Relaxed surfaces of BRh (P63/mmc)

Miller indices refer to the conventional cell with roughly a = 3.4 Å, c = 4.2 Å. A slab's termination, or an adsorbate's site, needn't be the most stable one. Unless it was free, the lattice is the bulk crystal's, which may come from another functional.

A (10-12) slab (14 B and 14 Rh atoms), relaxed in r2SCAN:
28
Lattice="3.361 0 0 0 7.1368 0 0 0 25.0042" pbc="T T F"
Rh 1.68 6.806 7.327
B 0 1.015 7.455
B 1.68 4.647 7.586
Rh 1.68 2.493 7.706
Rh 0 4.475 8.764
B 0 2.272 8.983
B 1.68 5.902 9.15
Rh 0 0.138 9.475
Rh 1.68 2.155 10.529
B 0 3.517 10.749
B 1.68 7.13 10.847
Rh 1.68 4.932 11.085
Rh 0 6.941 12.26
B 1.68 1.208 12.502
B 0 4.777 12.502
Rh 0 2.612 12.744
Rh 1.68 4.621 13.919
B 1.68 2.423 14.157
B 0 6.037 14.255
Rh 1.68 0.262 14.475
Rh 0 2.279 15.529
B 1.68 3.651 15.854
B 0 0.145 16.021
Rh 0 5.079 16.241
Rh 1.68 7.061 17.298
B 1.68 4.907 17.418
B 0 1.402 17.549
Rh 1.68 2.748 17.677

A (10-11) slab (28 B and 28 Rh atoms), relaxed in r2SCAN:
56
Lattice="5.3237 0 0 -2.1219 6.3782 0 0 0 30.9924" pbc="T T F"
B 5.275 0 7.637
Rh 2.216 2.529 8.18
Rh 1.329 5.747 8.22
B 1.505 0.52 8.34
B 0.479 3.691 8.413
Rh -0.389 1.75 8.621
Rh -1.317 4.786 8.6
B 3.009 1.048 9.436
B 2.037 4.182 9.482
Rh 1.274 0.424 10.558
Rh 0.234 3.626 10.606
B 4.705 1.562 10.696
B 3.635 4.752 10.681
Rh 2.892 2.726 10.948
Rh 1.826 5.926 10.967
B 1.037 2.111 11.926
B -0.035 5.31 11.924
Rh 4.522 1.504 12.929
Rh 3.463 4.695 12.925
B 2.65 2.654 13.098
B 1.591 5.84 13.102
Rh 1.86 0.62 13.328
Rh 0.806 3.809 13.339
B 5.322 0 14.301
B 4.261 3.189 14.297
Rh 2.422 2.576 15.297
Rh 1.36 5.767 15.299
B 1.617 0.539 15.491
B 0.562 3.728 15.502
Rh -0.243 1.691 15.695
Rh -1.303 4.878 15.694
B 3.241 1.078 16.695
B 2.18 4.266 16.691
Rh 1.373 0.458 17.653
Rh 0.319 3.647 17.665
B -0.471 1.613 17.894
B -1.533 4.805 17.891
Rh 2.981 2.763 18.063
Rh 1.918 5.95 18.067
B 1.142 2.156 19.066
B 0.092 5.335 19.068
Rh 4.611 1.541 20.044
Rh 3.555 4.719 20.025
B 2.797 2.705 20.296
B 1.746 5.893 20.312
Rh 1.945 0.641 20.386
Rh 0.905 3.843 20.434
B 0.142 0.085 21.51
B -0.831 3.219 21.556
Rh 2.568 2.517 22.371
Rh 1.374 5.859 22.392
B 1.7 0.576 22.58
B 0.674 3.747 22.653
Rh -0.037 1.738 22.813
Rh -1.272 4.898 22.772
B 2.227 4.267 23.356

A (11-23) slab (40 B and 40 Rh atoms), relaxed in r2SCAN:
80
Lattice="7.1368 0 0 2.3884 10.6304 0 0 0 24.9873" pbc="T T F"
B 0.859 0.648 7.512
Rh 6.013 0.576 7.613
Rh 3.536 5.843 7.613
B 2.354 4.164 7.863
B 7.141 9.389 7.907
Rh 0.912 2.626 7.982
Rh 5.737 7.833 8.085
B 5.831 2.605 8.258
B 3.506 7.816 8.263
Rh 3.736 2.673 8.481
Rh 8.507 7.947 8.516
B 2.26 1.061 8.667
B 7.024 6.347 8.761
Rh 5.731 4.675 9.017
Rh 3.318 9.869 8.952
B 3.561 4.734 9.283
B 8.283 10.026 9.295
Rh 1.301 4.871 9.529
Rh 6.051 10.208 9.494
B 7.035 3.168 9.769
B 4.737 8.434 9.777
Rh 5.677 1.48 10.163
Rh 3.326 6.79 10.177
B 3.474 1.592 10.284
B 8.247 6.891 10.315
Rh 1.324 1.641 10.601
Rh 6.104 6.968 10.688
B 4.729 5.26 10.839
B 9.479 10.601 10.869
Rh 3.326 3.618 11.16
Rh 8.097 8.94 11.162
B 1.149 3.713 11.378
B 5.927 9.04 11.404
Rh 6.14 3.807 11.703
Rh 3.772 9.121 11.672
B 4.763 2.133 11.978
B 2.416 7.441 11.994
Rh 3.359 0.464 12.189
Rh 8.151 5.769 12.207
B 1.195 0.546 12.469
B 5.985 5.849 12.518
Rh 6.165 0.626 12.78
Rh 3.821 5.931 12.798
B 2.416 4.261 13.01
B 7.152 9.584 12.993
Rh 1.04 2.588 13.284
Rh 5.796 7.904 13.316
B 6.031 2.681 13.609
B 3.641 7.985 13.583
Rh 3.853 2.777 13.828
Rh 8.608 8.085 13.825
B 2.45 1.135 14.148
B 7.225 6.424 14.118
Rh 3.463 10.057 14.299
Rh 5.855 4.754 14.387
B 3.706 4.803 14.704
B 8.458 10.135 14.672
Rh 1.502 4.914 14.824
Rh 6.242 10.235 14.811
B 7.281 3.227 15.219
B 4.831 8.591 15.21
Rh 5.879 1.524 15.459
Rh 3.516 6.817 15.494
B 3.619 1.661 15.704
B 8.422 6.999 15.693
Rh 1.448 1.72 15.97
Rh 6.25 7.157 16.035
B 0.155 0.047 16.227
B 4.919 5.334 16.321
Rh 3.444 3.721 16.507
Rh 8.197 9.078 16.472
B 1.348 3.79 16.729
B 6.062 9.209 16.724
Rh 3.831 9.192 16.902
Rh 6.267 3.769 17.005
B 4.825 2.231 17.124
B 2.426 7.636 17.08
Rh 3.643 0.552 17.374
Rh 8.303 5.819 17.374
B 6.32 5.746 17.475

A (10-13) slab (36 B and 36 Rh atoms), relaxed in r2SCAN:
72
Lattice="6.7219 0 0 1.6805 9.6588 0 0 0 25.5373" pbc="T T F"
B 6.721 1.015 7.419
Rh 1.624 2.185 7.791
Rh 5.101 2.188 7.789
B 1.682 4.283 7.939
B 5.041 4.293 7.937
Rh 1.681 6.432 8.031
Rh 5.041 6.452 8.033
B 3.361 7.745 8.385
B 6.723 7.744 8.374
Rh 1.681 9.139 8.715
Rh 5.041 9.173 8.842
B 3.365 1.688 8.91
B 6.722 1.782 9.101
Rh 3.364 3.913 9.061
Rh 6.718 3.963 9.104
B 1.678 5.258 9.7
B 5.043 5.265 9.703
B 3.385 8.725 10.131
B 6.699 8.728 10.124
Rh 3.358 6.554 10.235
Rh 6.724 6.563 10.226
Rh 1.687 1.245 10.38
Rh 5.036 1.243 10.381
B 3.361 2.576 10.808
B 6.723 2.611 10.875
Rh 1.691 3.931 11.409
Rh 5.032 3.927 11.411
B 5.04 6.15 11.564
B 1.681 6.163 11.566
Rh 5.047 8.347 11.627
Rh 1.675 8.367 11.591
B 3.363 9.64 12.124
B 6.719 9.647 12.139
Rh 3.36 1.343 12.637
Rh 6.723 1.351 12.652
B 3.361 3.529 12.769
B 6.722 3.529 12.769
Rh 3.362 5.716 12.901
Rh 6.721 5.708 12.885
B 1.683 7.071 13.398
B 5.039 7.078 13.413
Rh 3.355 8.37 13.91
Rh 6.727 8.351 13.946
B 1.682 0.909 13.974
B 5.041 0.896 13.971
Rh 1.69 3.132 14.127
Rh 5.031 3.128 14.129
B 6.721 4.448 14.662
B 3.36 4.483 14.729
Rh 1.685 5.816 15.156
Rh 5.035 5.814 15.157
Rh 3.364 0.505 15.302
Rh 6.72 0.496 15.311
B 1.703 7.99 15.413
B 5.017 7.992 15.407
B 1.679 1.794 15.835
B 5.044 1.801 15.837
Rh 6.726 3.096 16.433
B 6.722 5.277 16.437
Rh 3.358 3.146 16.476
B 3.357 5.371 16.627
Rh 3.361 7.545 16.695
Rh 6.722 7.579 16.822
B 1.68 8.973 17.163
B 5.042 8.973 17.152
Rh 1.681 0.607 17.504
Rh 5.041 0.626 17.506
B 1.681 2.765 17.6
B 5.039 2.776 17.598
Rh 1.621 4.871 17.748
Rh 5.098 4.874 17.746
B 6.722 6.044 18.119
